LaCoNiGa5 (C2/m)

LaCoNiGa5 was built from LaCo2Ga5 (Immm; itself a constructed crystal) by replacing 50% of the Co by Ni in an ordered pattern, then rearranging the Ni and Co atoms into a pattern of space group C2/m.

Our DFT code relaxed the cell in r2SCAN, with our DFT code's soft PAW datasets, plane waves to 500 eV, Gaussian smearing of 0.1 eV. That geometry also served for the hybrid HSE06 (our DFT code). A copy was also relaxed with PBEsol (our DFT code) and the machine-learned potential SevenNet-0.

Computing times, on virtual CPUs of a shared AMD EPYC server
Method | k-points | One run
r2SCAN (our DFT code) | 6×6×5 | 2 min on 2 CPUs
r2SCAN (VASP) | 6×6×5 | not given
PBEsol (our DFT code) | 6×6×5 | 2.2 min on 1 CPU
r2SCAN+rVV10 (our DFT code) | 6×6×5 | 96 s on 2 CPUs
HSE06 (our DFT code) | 6×6×5 | 2.5 min on 12 CPUs
HSE12 (our DFT code) | 6×6×5 | 2.3 min on 12 CPUs
SevenNet-0 | n/a | under 1 s on 1 CPU
One run is the wall time to compute the 16-atom cell from scratch, at fixed geometry with those k-points, plus any analysis of its bands, orbitals and charges, which differs between methods.

The properties listed below are for a state with no moment on Co or Ni. HSE06 tends to make a metal's bands too wide and its moments too large, so a GGA is often nearer to measurement. The density of states is a broadened average over interpolated bands, and can be 20% or more from the value at the Fermi level itself. The k-mesh alone can make changes of about 3% in the density of states, so its trend here is hardly resolved.

{"space_group": "C2/m (No. 12)", "abc_angstrom": [7.957, 9.748, 7.959], "angles": [90, 119.39, 90], "sites": [["Ni", "4g", 0, 0.2667, 0], ["Co", "4h", 0, 0.2304, 0.5], ["Ga", "2b", 0, 0.5, 0], ["Ga", "2c", 0, 0, 0.5], ["Ga", "8j", 0.3458, 0.3397, 0.1558], ["Ga", "8j", 0.1542, 0.3395, 0.3484], ["La", "4i", 0.25, 0, 0.2503]]}

Formation energy (eV/atom): r2SCAN gives −0.502, PBEsol gives −0.534, SevenNet-0 gives −0.497
Volume per atom (Å³): r2SCAN gives 16.81, PBEsol gives 16.47, SevenNet-0 gives 17.13
Bulk modulus (GPa): SevenNet-0 gives 88
Density of states within 0.4 eV of E_F (states/eV per atom): r2SCAN gives 0.38, HSE06 gives 0.29, PBEsol gives 0.41

It has no band gap in r2SCAN. It has none in HSE06 or HSE12 either.

At 0 K, PBEsol finds no imaginary vibration at the zone centre.